Relaxed point defects in In3AlN4 (I-42m)

Each is one defect in a periodic cell, named by the atoms that it adds and removes. Nearby atoms may have rearranged, and its site needn't be the most stable one. Unless it was free, the lattice is the bulk crystal's, which may come from another functional.

One N vacancy (Al8In24N31, charge +3), relaxed in r2SCAN+rVV10:
63
Lattice="-9.6657 0 0 0 -9.6657 0 -4.8329 -4.8329 9.5896" pbc="T T T"
Al -2.42 -2.416 0
N -1.336 -8.362 1.087
N -6.145 -8.319 1.09
N -3.502 -6.15 1.092
N -8.324 -6.139 1.089
N -6.153 -3.5 1.091
N -1.326 -3.503 1.107
N -8.366 -1.337 1.087
N -3.505 -1.322 1.107
In -7.061 -9.823 2.205
In -9.821 -7.058 2.209
In -2.437 -9.665 2.398
In -4.804 -7.24 2.384
In -7.24 -4.805 2.385
In -2.439 -4.813 2.382
In -9.665 -2.439 2.398
In -4.813 -2.438 2.38
N -10.753 -10.756 3.677
N -5.953 -10.765 3.707
N -3.749 -8.575 3.69
N -10.763 -5.952 3.709
N -5.88 -5.882 3.651
N -8.572 -3.752 3.69
N -3.729 -3.731 3.693
Al -4.835 -9.66 4.783
In -2.448 -7.261 4.799
Al -9.66 -4.832 4.785
Al -4.808 -4.805 4.803
In -7.26 -2.449 4.8
In -2.444 -2.443 4.814
In -7.034 -7.034 4.968
Al -9.922 -9.921 5.06
N -8.56 -10.776 5.911
N -3.749 -10.754 5.884
N -10.773 -8.559 5.91
N -5.941 -8.58 5.887
N -8.578 -5.942 5.888
N -3.743 -5.928 5.892
N -10.752 -3.747 5.887
N -5.927 -3.743 5.893
In -9.684 -12.126 7.229
In -4.836 -12.085 7.191
In -12.123 -9.686 7.226
In -7.257 -9.66 7.215
In -9.661 -7.256 7.216
In -4.816 -7.235 7.214
In -12.085 -4.834 7.191
In -7.233 -4.814 7.217
N -13.178 -13.18 8.486
N -8.339 -13.183 8.493
N -10.985 -10.99 8.49
N -6.15 -10.987 8.485
N -13.181 -8.345 8.49
N -8.342 -8.344 8.494
N -10.988 -6.152 8.485
N -6.157 -6.161 8.488
Al -12.091 -12.086 9.566
Al -7.262 -12.064 9.569
In -9.665 -9.663 9.586
In -4.859 -9.632 9.564
Al -12.071 -7.26 9.568
In -9.636 -4.854 9.563
In -4.835 -4.835 9.563

One N vacancy (Al8In24N31, charge +1), loosely relaxed in r2SCAN+rVV10:
63
Lattice="-9.6657 0 0 0 -9.6657 0 -4.8329 -4.8329 9.5896" pbc="T T T"
Al -2.395 -7.248 0.006
In -4.826 -4.826 0.004
In -0.009 -4.834 0.004
Al -7.248 -2.391 0.006
Al -2.414 -2.412 0.003
In -4.838 -0.009 0.015
N -6.153 -8.329 1.091
N -1.286 -8.332 1.128
N -3.499 -6.156 1.088
N -8.332 -6.148 1.083
N -6.156 -3.497 1.088
N -1.321 -3.505 1.104
N -8.332 -1.281 1.131
N -3.505 -1.322 1.106
In -2.424 -9.653 2.386
In -7.291 -9.568 2.426
In -9.571 -7.287 2.422
In -4.819 -7.242 2.381
In -7.242 -4.821 2.378
In -2.399 -4.849 2.388
In -9.652 -2.425 2.385
In -4.849 -2.398 2.39
N -10.768 -10.771 3.681
N -5.968 -10.723 3.682
N -3.74 -8.572 3.69
N -10.723 -5.968 3.682
N -5.915 -5.916 3.67
N -8.569 -3.744 3.688
N -3.746 -3.747 3.672
In -7.241 -7.239 4.735
Al -4.846 -9.654 4.78
In -2.426 -7.247 4.779
Al -9.658 -4.843 4.779
Al -4.834 -4.831 4.788
In -7.247 -2.427 4.779
In -2.449 -2.447 4.8
Al -9.853 -9.854 4.977
N -8.571 -10.776 5.905
N -3.749 -10.747 5.884
N -10.765 -8.562 5.903
N -5.959 -8.562 5.867
N -8.566 -5.957 5.868
N -3.737 -5.926 5.881
N -10.749 -3.749 5.882
N -5.926 -3.737 5.884
In -9.666 -12.126 7.228
In -4.836 -12.084 7.188
In -12.117 -9.663 7.224
In -7.248 -9.658 7.202
In -9.657 -7.244 7.207
In -4.844 -7.24 7.178
In -12.084 -4.837 7.186
In -7.24 -4.846 7.178
N -13.17 -13.175 8.477
N -8.325 -13.203 8.502
N -10.979 -10.982 8.48
N -6.154 -10.989 8.48
N -13.189 -8.315 8.498
N -8.337 -8.34 8.491
N -10.985 -6.151 8.483
N -6.152 -6.155 8.49
Al -12.081 -12.076 9.572
In -4.829 -4.827 9.577

One N vacancy (Al8In24N31, charge +2, atomic moments summing to 0.6 μB), relaxed in r2SCAN+rVV10:
63
Lattice="-9.6657 0 0 0 -9.6657 0 -4.8329 -4.8329 9.5896" pbc="T T T"
Al -2.417 -2.414 0.002
N -6.145 -8.318 1.086
N -1.306 -8.345 1.111
N -3.499 -6.151 1.088
N -8.322 -6.139 1.082
N -6.153 -3.498 1.087
N -1.323 -3.503 1.106
N -8.345 -1.304 1.113
N -3.506 -1.321 1.107
In -7.194 -9.668 2.333
In -9.673 -7.188 2.328
In -2.429 -9.659 2.391
In -4.807 -7.239 2.381
In -7.238 -4.809 2.381
In -2.416 -4.833 2.384
In -9.658 -2.43 2.391
In -4.836 -2.414 2.383
N -10.763 -10.766 3.681
N -5.962 -10.743 3.695
N -3.744 -8.574 3.689
N -10.742 -5.961 3.695
N -5.9 -5.902 3.659
N -8.571 -3.747 3.689
N -3.742 -3.743 3.682
Al -4.839 -9.659 4.781
In -2.437 -7.254 4.79
In -7.157 -7.155 4.83
Al -9.66 -4.837 4.781
Al -4.826 -4.822 4.797
In -7.253 -2.438 4.79
In -2.449 -2.447 4.805
Al -9.887 -9.888 5.019
N -8.565 -10.777 5.91
N -3.747 -10.751 5.885
N -10.77 -8.56 5.908
N -5.951 -8.575 5.876
N -8.574 -5.95 5.876
N -3.741 -5.928 5.888
N -10.751 -3.748 5.884
N -5.928 -3.74 5.89
In -9.673 -12.129 7.229
In -4.836 -12.085 7.19
In -12.122 -9.672 7.226
In -7.253 -9.66 7.209
In -9.659 -7.249 7.213
In -4.838 -7.238 7.191
In -12.085 -4.837 7.188
In -7.238 -4.835 7.194
N -13.174 -13.177 8.481
N -8.33 -13.195 8.5
N -10.979 -10.984 8.481
N -6.15 -10.987 8.482
N -13.188 -8.328 8.496
N -8.339 -8.341 8.492
N -10.986 -6.15 8.482
N -6.155 -6.158 8.489
Al -12.083 -12.079 9.564
Al -7.241 -12.073 9.585
In -9.66 -9.66 9.588
In -4.853 -9.652 9.582
Al -12.076 -7.236 9.585
In -9.657 -4.85 9.587
In -4.832 -4.832 9.57

One Al vacancy (Al7In24N32, charge -3), loosely relaxed in r2SCAN+rVV10:
63
Lattice="-9.6657 0 0 0 -9.6657 0 -4.8329 -4.8329 9.5896" pbc="T T T"
In -9.664 -9.666 0.036
Al -2.418 -7.248 0
In -9.664 -4.836 0.001
Al -7.252 -2.413 0.003
In -4.83 -0.001 0.001
N -6.139 -8.334 1.061
N -1.335 -8.331 1.107
N -8.336 -6.145 1.066
N -3.515 -6.15 1.091
N -6.151 -3.514 1.093
N -1.331 -3.528 1.061
N -8.332 -1.334 1.112
N -3.52 -1.329 1.066
In -2.406 -9.684 2.418
In -7.249 -9.648 2.413
In -9.647 -7.259 2.418
In -4.854 -7.247 2.387
In -7.246 -4.857 2.386
In -2.418 -4.812 2.387
In -9.683 -2.418 2.412
In -4.809 -2.419 2.386
N -10.895 -10.906 3.585
N -8.426 -8.436 3.584
N -5.898 -10.771 3.678
N -3.757 -8.559 3.678
N -10.771 -5.909 3.679
N -5.905 -5.909 3.69
N -8.559 -3.767 3.678
N -3.756 -3.759 3.689
In -7.251 -12.08 4.794
Al -4.831 -9.662 4.788
In -12.078 -7.254 4.808
In -7.249 -7.251 4.792
Al -9.668 -4.834 4.788
Al -4.834 -4.83 4.788
In -2.416 -2.417 4.794
N -3.766 -10.766 5.906
N -5.896 -8.562 5.908
N -8.564 -5.899 5.906
N -3.763 -5.902 5.895
N -10.768 -3.77 5.907
N -5.907 -3.759 5.894
N -8.44 -10.89 5.997
N -10.886 -8.445 5.997
In -9.651 -12.077 7.169
In -4.853 -12.086 7.196
In -7.254 -9.68 7.169
In -12.075 -9.645 7.169
In -9.685 -7.257 7.17
In -4.806 -7.245 7.2
In -12.086 -4.858 7.199
In -7.244 -4.812 7.196
N -13.183 -13.185 8.492
N -8.337 -13.192 8.516
N -10.996 -10.997 8.475
N -6.139 -10.994 8.516
N -13.191 -8.341 8.523
N -8.333 -8.335 8.476
N -10.99 -6.14 8.523
N -6.145 -6.148 8.493
Al -12.082 -12.08 9.575
In -9.667 -9.664 9.554
Al -7.251 -7.249 9.576

One Al vacancy (Al7In24N32, charge -2, atomic moments summing to 0.7 μB), loosely relaxed in r2SCAN+rVV10:
63
Lattice="-9.6657 0 0 0 -9.6657 0 -4.8329 -4.8329 9.5896" pbc="T T T"
In -9.661 -9.658 0.027
Al -7.239 -2.414 0
N -6.12 -8.335 1.05
N -1.322 -8.315 1.102
N -8.337 -6.132 1.061
N -3.512 -6.148 1.101
N -6.149 -3.514 1.1
N -1.328 -3.511 1.093
N -8.316 -1.317 1.102
N -3.509 -1.329 1.093
In -7.227 -9.64 2.401
In -2.462 -9.599 2.366
In -9.642 -7.239 2.412
In -4.864 -7.236 2.391
In -7.234 -4.869 2.391
In -2.42 -4.825 2.399
In -9.594 -2.461 2.363
In -4.82 -2.424 2.396
N -11.007 -11.009 3.457
N -8.414 -8.425 3.539
N -5.902 -10.77 3.68
N -3.764 -8.553 3.688
N -10.765 -5.907 3.685
N -5.9 -5.905 3.704
N -8.549 -3.766 3.687
N -3.74 -3.746 3.7
In -7.24 -12.078 4.807
Al -4.84 -9.662 4.792
In -7.262 -7.265 4.787
In -12.079 -7.244 4.808
Al -9.663 -4.835 4.793
Al -4.828 -4.827 4.807
In -12.121 -12.12 4.877
N -3.769 -10.761 5.914
N -5.908 -8.564 5.906
N -8.564 -5.909 5.903
N -3.756 -5.898 5.905
N -10.759 -3.766 5.915
N -5.901 -3.755 5.903
N -8.462 -10.897 5.986
N -10.894 -8.48 5.974
In -9.644 -12.078 7.191
In -4.862 -12.082 7.214
In -7.274 -9.677 7.159
In -12.083 -9.644 7.193
In -9.68 -7.283 7.151
In -4.82 -7.243 7.196
In -12.08 -4.86 7.213
In -7.243 -4.821 7.194
N -13.178 -13.18 8.496
N -8.324 -13.197 8.519
N -10.992 -10.993 8.481
N -6.15 -10.976 8.515
N -13.198 -8.325 8.528
N -8.331 -8.333 8.487
N -10.973 -6.155 8.514
N -6.144 -6.145 8.503
Al -12.078 -12.076 9.58
Al -7.252 -12.07 9.587
In -9.664 -9.665 9.563
In -4.834 -9.663 9.582
Al -7.246 -7.244 9.583
In -9.656 -4.837 9.576

One In vacancy (Al8In23N32, charge -3), loosely relaxed in r2SCAN+rVV10:
63
Lattice="-9.6657 0 0 0 -9.6657 0 -4.8329 -4.8329 9.5896" pbc="T T T"
Al -2.439 -7.228 0.021
Al -7.23 -2.435 0.018
N -6.137 -8.316 1.095
N -1.432 -8.235 1.147
N -8.315 -6.134 1.094
N -3.546 -6.12 1.11
N -6.122 -3.545 1.108
N -1.351 -3.53 1.095
N -3.533 -1.351 1.094
N -8.233 -1.435 1.152
In -7.304 -9.675 2.311
In -2.363 -9.658 2.309
In -9.674 -7.304 2.308
In -9.658 -2.364 2.311
In -4.819 -7.258 2.408
In -7.258 -4.818 2.408
In -2.409 -4.849 2.408
In -4.849 -2.409 2.407
N -10.769 -10.77 3.686
N -5.936 -10.739 3.689
N -8.564 -8.565 3.685
N -3.729 -8.597 3.689
N -10.735 -5.939 3.689
N -5.922 -5.923 3.702
N -8.593 -3.73 3.69
N -3.743 -3.745 3.701
Al -9.668 -9.665 4.765
Al -4.834 -9.665 4.788
In -2.414 -7.253 4.775
In -7.247 -7.247 4.804
Al -9.666 -4.834 4.788
Al -4.834 -4.832 4.811
In -7.253 -2.413 4.777
In -2.421 -2.421 4.805
N -8.578 -10.754 5.877
N -3.762 -10.768 5.89
N -10.755 -8.577 5.877
N -5.904 -8.564 5.889
N -8.563 -5.904 5.89
N -3.732 -5.934 5.893
N -10.767 -3.763 5.888
N -5.933 -3.732 5.896
In -9.68 -12.092 7.171
In -12.089 -9.682 7.172
In -7.24 -9.653 7.171
In -9.65 -7.243 7.171
In -4.821 -12.138 7.271
In -4.841 -7.198 7.267
In -12.134 -4.824 7.267
In -7.194 -4.844 7.272
N -13.068 -13.076 8.436
N -6.255 -6.264 8.436
N -8.364 -13.152 8.484
N -10.95 -10.954 8.469
N -6.18 -10.968 8.485
N -13.148 -8.367 8.483
N -8.378 -8.382 8.47
N -10.965 -6.183 8.482
Al -12.062 -12.061 9.556
In -9.667 -9.666 9.585
In -4.833 -9.664 9.585
Al -7.271 -7.269 9.557
In -9.667 -4.832 9.585

One In vacancy (Al8In23N32, charge -2, atomic moments summing to 0.7 μB), loosely relaxed in r2SCAN+rVV10:
63
Lattice="-9.6657 0 0 0 -9.6657 0 -4.8329 -4.8329 9.5896" pbc="T T T"
N -6.136 -8.32 1.095
N -8.32 -6.132 1.096
N -3.534 -6.133 1.111
N -6.125 -3.542 1.108
N -1.345 -3.531 1.097
N -3.533 -1.345 1.097
N -1.463 -8.2 1.174
N -8.218 -1.448 1.155
In -7.29 -9.669 2.322
In -2.381 -9.676 2.332
In -9.653 -7.284 2.332
In -9.662 -2.376 2.323
In -4.825 -7.257 2.409
In -7.257 -4.819 2.41
In -2.411 -4.842 2.409
In -4.848 -2.411 2.409
N -10.764 -10.77 3.683
N -5.937 -10.74 3.688
N -8.563 -8.569 3.683
N -3.725 -8.591 3.685
N -10.741 -5.942 3.686
N -5.923 -5.924 3.699
N -8.593 -3.729 3.69
N -3.743 -3.744 3.698
Al -9.667 -9.666 4.768
Al -4.831 -9.666 4.788
In -2.415 -7.251 4.787
In -7.245 -7.247 4.802
Al -9.668 -4.835 4.789
Al -4.835 -4.832 4.807
In -7.253 -2.414 4.779
In -2.421 -2.423 4.802
N -8.577 -10.755 5.878
N -3.756 -10.769 5.889
N -10.754 -8.578 5.877
N -5.9 -8.557 5.891
N -8.563 -5.909 5.89
N -3.735 -5.931 5.894
N -10.776 -3.766 5.892
N -5.933 -3.733 5.892
In -9.681 -12.092 7.167
In -12.084 -9.683 7.171
In -7.24 -9.65 7.166
In -9.65 -7.248 7.171
In -4.826 -12.13 7.252
In -4.834 -7.202 7.26
In -12.134 -4.831 7.262
In -7.202 -4.84 7.253
N -13.077 -13.075 8.443
N -6.258 -6.261 8.441
N -8.364 -13.158 8.476
N -10.955 -10.964 8.474
N -6.174 -10.967 8.476
N -13.15 -8.368 8.477
N -8.368 -8.377 8.474
N -10.964 -6.181 8.478
Al -12.06 -12.058 9.573
Al -7.285 -12.047 9.572
In -9.665 -9.667 9.583
In -4.832 -9.663 9.581
Al -12.053 -7.279 9.584
Al -7.275 -7.274 9.575
In -9.668 -4.834 9.581

One interstitial N atom (Al8In24N33, charge +1, atomic moments summing to 1.4 μB), loosely relaxed in r2SCAN+rVV10:
65
Lattice="-9.6657 0 0 0 -9.6657 0 -4.8329 -4.8329 9.5896" pbc="T T T"
Al -2.42 -2.417 0
In -0.006 -0.005 0.001
N -6.082 -8.327 1.006
N -8.328 -6.08 1.005
N -1.342 -8.353 1.094
N -3.501 -6.147 1.088
N -6.147 -3.498 1.088
N -1.332 -3.495 1.116
N -8.356 -1.34 1.096
N -3.495 -1.332 1.115
In -7.053 -9.767 2.196
In -9.768 -7.053 2.196
In -2.42 -9.67 2.418
In -4.818 -7.251 2.368
In -7.25 -4.818 2.367
In -2.435 -4.821 2.397
In -9.67 -2.421 2.419
In -4.82 -2.435 2.397
N -8.205 -8.204 3.188
N -5.87 -5.871 3.643
N -10.796 -10.798 3.729
N -5.947 -10.772 3.697
N -3.756 -8.579 3.69
N -10.771 -5.949 3.697
N -8.577 -3.76 3.691
N -3.731 -3.734 3.693
N -8.69 -8.696 4.271
Al -4.847 -9.669 4.79
In -2.43 -7.277 4.802
Al -9.673 -4.845 4.79
Al -4.81 -4.808 4.786
In -2.455 -2.455 4.833
In -7.276 -2.432 4.802
In -7.066 -7.066 4.905
Al -9.875 -9.875 5.044
N -3.776 -10.774 5.901
N -5.927 -8.573 5.898
N -8.574 -5.929 5.898
N -3.747 -5.929 5.883
N -10.774 -3.776 5.901
N -5.929 -3.748 5.884
N -8.613 -10.862 5.984
N -10.858 -8.611 5.985
In -4.857 -12.096 7.204
In -7.274 -9.674 7.18
In -9.673 -7.275 7.182
In -4.823 -7.237 7.201
In -12.097 -4.857 7.204
In -7.238 -4.824 7.201
In -9.7 -12.167 7.256
In -12.166 -9.699 7.256
N -13.186 -13.188 8.491
N -8.317 -13.2 8.497
N -10.99 -10.992 8.486
N -6.166 -10.982 8.488
N -13.196 -8.316 8.497
N -8.34 -8.343 8.484
N -10.98 -6.167 8.489
N -6.156 -6.159 8.492
Al -12.083 -12.078 9.56
Al -7.264 -12.077 9.574
In -9.667 -9.666 9.573
In -4.871 -9.61 9.551
Al -12.08 -7.258 9.575
In -9.611 -4.87 9.553

One interstitial N atom (Al8In24N33, charge +3), loosely relaxed in r2SCAN+rVV10:
65
Lattice="-9.6657 0 0 0 -9.6657 0 -4.8329 -4.8329 9.5896" pbc="T T T"
Al -2.424 -7.259 0.02
Al -7.256 -2.426 0.019
N -1.325 -8.362 1.098
N -6.175 -8.34 1.122
N -8.331 -6.183 1.125
N -3.52 -6.153 1.095
N -6.152 -3.524 1.097
N -3.263 -1.58 1.132
N -8.361 -1.33 1.094
N -1.629 -3.218 1.169
N -2.456 -2.392 1.872
In -7.269 -9.656 2.41
In -9.65 -7.271 2.414
In -4.86 -7.246 2.41
In -7.243 -4.865 2.414
In -2.325 -9.536 2.536
In -2.51 -4.969 2.52
In -4.977 -2.523 2.534
In -9.544 -2.338 2.522
N -5.949 -10.748 3.7
N -8.567 -8.575 3.715
N -3.766 -8.564 3.701
N -10.746 -5.952 3.698
N -5.94 -5.948 3.715
N -8.561 -3.769 3.699
N -10.727 -10.737 3.751
N -3.778 -3.787 3.751
In -7.259 -12.088 4.821
Al -4.839 -9.674 4.8
Al -9.643 -9.648 4.834
In -12.09 -7.254 4.822
In -7.255 -7.26 4.815
Al -4.867 -4.871 4.834
Al -9.675 -4.839 4.8
In -2.423 -2.426 4.787
N -8.574 -10.782 5.901
N -3.747 -10.769 5.889
N -10.784 -8.578 5.894
N -5.924 -8.589 5.892
N -8.586 -5.928 5.889
N -3.731 -5.938 5.9
N -10.766 -3.748 5.889
N -5.936 -3.729 5.893
In -7.233 -9.713 7.143
In -4.797 -7.281 7.141
In -9.713 -7.238 7.138
In -7.275 -4.8 7.137
In -9.689 -12.079 7.175
In -4.82 -12.109 7.172
In -12.07 -9.695 7.169
In -12.101 -4.826 7.176
N -8.398 -8.4 8.376
N -6.111 -6.115 8.373
N -13.18 -13.186 8.495
N -8.343 -13.191 8.507
N -10.995 -11 8.495
N -6.162 -10.996 8.509
N -13.184 -8.355 8.508
N -10.989 -6.172 8.508
Al -7.261 -7.249 9.174
In -9.804 -14.376 9.464
In -14.36 -9.821 9.458
Al -12.087 -12.094 9.578
In -9.675 -9.676 9.572
In -4.838 -4.839 9.572

One interstitial N atom (Al8In24N33, charge -1), loosely relaxed in r2SCAN+rVV10:
65
Lattice="-9.6657 0 0 0 -9.6657 0 -4.8329 -4.8329 9.5896" pbc="T T T"
Al -2.451 -7.229 0
In -4.84 -4.841 0.012
Al -2.415 -2.416 0.012
In -9.665 -9.662 0.074
N -6.1 -8.358 0.992
N -8.355 -6.106 0.999
N -1.38 -8.329 1.066
N -3.53 -6.157 1.12
N -6.155 -3.528 1.12
N -1.321 -3.498 1.113
N -8.327 -1.374 1.065
N -3.498 -1.324 1.11
In -7.195 -9.686 2.332
In -9.685 -7.202 2.337
In -2.385 -9.664 2.429
In -4.888 -7.274 2.402
In -7.273 -4.887 2.402
In -2.417 -4.834 2.399
In -9.662 -2.382 2.43
In -4.829 -2.419 2.4
N -9.073 -9.067 3.367
N -7.956 -7.969 3.363
N -5.925 -10.762 3.706
N -3.752 -8.576 3.704
N -10.759 -5.928 3.707
N -5.853 -5.856 3.69
N -8.574 -3.753 3.705
N -3.742 -3.747 3.683
N -10.911 -10.913 3.75
In -7.259 -12.078 4.789
Al -9.815 -9.81 4.825
Al -4.844 -9.662 4.811
In -2.415 -7.258 4.788
Al -9.666 -4.84 4.812
Al -4.806 -4.804 4.799
In -2.496 -2.495 4.865
In -7.095 -7.093 4.957
N -8.599 -10.78 5.91
N -3.778 -10.771 5.929
N -10.78 -8.595 5.914
N -3.728 -5.914 5.902
N -10.773 -3.778 5.929
N -5.916 -3.728 5.901
N -5.876 -8.575 5.971
N -8.578 -5.877 5.972
In -9.681 -12.105 7.202
In -4.861 -12.08 7.241
In -12.106 -9.682 7.204
In -7.273 -9.664 7.183
In -9.663 -7.273 7.186
In -4.795 -7.223 7.237
In -12.082 -4.859 7.242
In -7.22 -4.797 7.235
N -13.191 -13.19 8.505
N -8.335 -13.154 8.48
N -10.983 -10.986 8.474
N -6.19 -10.969 8.5
N -13.156 -8.346 8.483
N -8.343 -8.346 8.501
N -10.967 -6.191 8.499
N -6.147 -6.151 8.513
Al -12.08 -12.079 9.571
In -4.853 -9.627 9.567
Al -12.065 -7.283 9.588
In -9.619 -4.853 9.559

One interstitial N atom (Al8In24N33, charge -3), loosely relaxed in r2SCAN+rVV10:
65
Lattice="-9.6657 0 0 0 -9.6657 0 -4.8329 -4.8329 9.5896" pbc="T T T"
In -4.779 -4.792 0.045
Al -2.546 -2.549 0.123
N -6.191 -8.326 1.106
N -1.241 -8.337 1.069
N -3.467 -6.372 1.128
N -8.325 -6.195 1.104
N -6.368 -3.479 1.116
N -1.079 -3.529 1.08
N -8.331 -1.25 1.075
N -3.523 -1.076 1.06
N -3.606 -3.604 1.194
In -7.226 -9.673 2.404
In -2.403 -9.6 2.373
In -4.839 -7.265 2.406
In -9.67 -7.229 2.4
In -7.266 -4.838 2.402
In -2.462 -4.801 2.373
In -4.8 -2.465 2.371
In -9.599 -2.401 2.384
N -5.906 -10.783 3.701
N -10.744 -10.743 3.666
N -8.564 -8.564 3.688
N -3.736 -8.576 3.72
N -10.78 -5.909 3.697
N -5.927 -5.927 3.719
N -8.567 -3.737 3.723
N -3.727 -3.743 3.952
In -12.057 -12.057 4.799
Al -9.662 -9.659 4.766
Al -4.812 -9.681 4.787
In -7.254 -7.253 4.811
In -2.451 -7.229 4.791
Al -9.678 -4.812 4.785
In -7.221 -2.454 4.795
Al -4.848 -4.85 4.872
N -8.573 -10.777 5.833
N -10.775 -8.572 5.836
N -5.904 -8.585 5.848
N -3.725 -10.736 5.916
N -8.589 -5.908 5.852
N -10.733 -3.726 5.911
N -3.776 -5.975 5.953
N -5.967 -3.781 5.958
In -7.231 -9.696 7.13
In -9.701 -7.231 7.135
In -9.647 -12.052 7.186
In -4.823 -12.094 7.167
In -12.046 -9.653 7.189
In -4.897 -7.287 7.232
In -7.281 -4.904 7.234
In -12.093 -4.823 7.16
N -8.317 -8.315 8.218
N -8.326 -13.159 8.429
N -13.154 -8.333 8.43
N -13.165 -13.17 8.468
N -10.968 -10.977 8.502
N -6.136 -11.001 8.466
N -6.207 -6.218 8.546
N -11.002 -6.136 8.465
In -9.692 -14.427 9.563
Al -12.079 -12.081 9.583
Al -7.219 -12.131 9.57
In -14.429 -9.691 9.567
Al -12.128 -7.22 9.569
In -4.845 -4.855 9.554

One interstitial N atom (Al8In24N33, charge +2, atomic moments summing to 0.7 μB), loosely relaxed in r2SCAN+rVV10:
65
Lattice="-9.6657 0 0 0 -9.6657 0 -4.8329 -4.8329 9.5896" pbc="T T T"
N -6.104 -8.327 1.039
N -8.329 -6.105 1.042
N -1.359 -8.368 1.083
N -3.504 -6.151 1.09
N -6.151 -3.504 1.09
N -1.332 -3.5 1.106
N -8.368 -1.356 1.083
N -3.501 -1.331 1.105
In -7.011 -9.848 2.139
In -9.85 -7.014 2.142
In -2.436 -9.679 2.416
In -4.813 -7.247 2.379
In -7.246 -4.815 2.38
In -2.445 -4.81 2.389
In -9.677 -2.435 2.416
In -4.809 -2.445 2.388
N -8.227 -8.235 3.278
N -5.859 -5.861 3.647
N -10.801 -10.804 3.717
N -5.946 -10.772 3.694
N -3.755 -8.577 3.691
N -10.771 -5.947 3.696
N -8.574 -3.756 3.691
N -3.729 -3.731 3.689
N -8.698 -8.695 4.286
Al -4.843 -9.665 4.789
In -2.443 -7.267 4.799
Al -9.667 -4.839 4.789
Al -4.799 -4.796 4.791
In -2.461 -2.463 4.828
In -7.266 -2.441 4.8
In -6.994 -6.995 4.98
Al -9.919 -9.914 5.053
N -3.771 -10.773 5.895
N -5.921 -8.569 5.901
N -8.57 -5.923 5.9
N -3.743 -5.923 5.888
N -10.771 -3.772 5.897
N -5.924 -3.744 5.888
N -8.599 -10.834 5.956
N -10.839 -8.6 5.957
In -9.705 -12.156 7.24
In -4.851 -12.091 7.205
In -12.157 -9.704 7.241
In -7.265 -9.666 7.188
In -9.668 -7.266 7.187
In -4.804 -7.233 7.215
In -12.092 -4.85 7.206
In -7.232 -4.806 7.214
N -13.185 -13.186 8.495
N -8.333 -13.185 8.488
N -10.993 -10.995 8.49
N -6.164 -10.984 8.491
N -13.184 -8.335 8.492
N -8.345 -8.346 8.482
N -10.982 -6.166 8.491
N -6.157 -6.159 8.488
In -4.867 -9.609 9.546
In -9.607 -4.866 9.544
Al -12.088 -12.083 9.563
Al -7.277 -12.072 9.566
In -9.667 -9.667 9.574
Al -12.075 -7.273 9.567
Al -7.254 -7.252 9.583
In -4.84 -4.839 9.579

One interstitial N atom (Al8In24N33, charge -2, atomic moments summing to 0.8 μB), loosely relaxed in r2SCAN+rVV10:
65
Lattice="-9.6657 0 0 0 -9.6657 0 -4.8329 -4.8329 9.5896" pbc="T T T"
In -4.824 -4.743 0.014
Al -2.484 -2.559 0.072
N -6.158 -8.328 1.099
N -1.294 -8.335 1.088
N -8.328 -6.215 1.11
N -3.479 -6.245 1.097
N -6.369 -3.488 1.131
N -1.059 -3.535 1.057
N -8.332 -1.241 1.073
N -3.514 -1.173 1.079
N -3.597 -3.535 1.175
In -7.227 -9.654 2.398
In -2.405 -9.644 2.392
In -9.686 -7.237 2.407
In -4.82 -7.231 2.385
In -7.283 -4.858 2.412
In -2.428 -4.752 2.386
In -4.854 -2.487 2.426
In -9.588 -2.403 2.379
N -10.74 -10.763 3.672
N -5.927 -10.775 3.705
N -8.567 -8.567 3.69
N -3.739 -8.569 3.689
N -10.781 -5.904 3.7
N -5.922 -5.927 3.714
N -8.572 -3.741 3.723
N -3.738 -3.734 3.928
In -12.054 -12.066 4.814
Al -9.661 -9.669 4.77
Al -4.815 -9.671 4.774
In -7.25 -7.252 4.806
In -2.451 -7.229 4.784
Al -9.679 -4.814 4.795
In -7.239 -2.454 4.802
Al -4.85 -4.851 4.87
N -8.583 -10.788 5.848
N -10.775 -8.573 5.831
N -5.899 -8.578 5.846
N -3.73 -10.735 5.9
N -3.767 -5.967 5.947
N -8.58 -5.909 5.861
N -10.737 -3.733 5.925
N -5.967 -3.775 5.954
In -7.218 -9.709 7.115
In -9.687 -7.244 7.129
In -9.654 -12.059 7.209
In -4.814 -12.097 7.163
In -12.053 -9.652 7.174
In -4.886 -7.281 7.224
In -7.281 -4.887 7.236
In -12.088 -4.837 7.177
N -8.303 -8.342 8.222
N -13.152 -8.336 8.428
N -13.164 -13.177 8.475
N -8.339 -13.17 8.472
N -10.981 -10.967 8.503
N -6.131 -11.009 8.46
N -10.991 -6.162 8.47
N -6.194 -6.204 8.536
In -9.687 -14.477 9.577
Al -12.072 -12.088 9.583
Al -7.234 -12.094 9.575
In -14.411 -9.71 9.554
Al -12.132 -7.226 9.574
In -4.858 -4.836 9.567
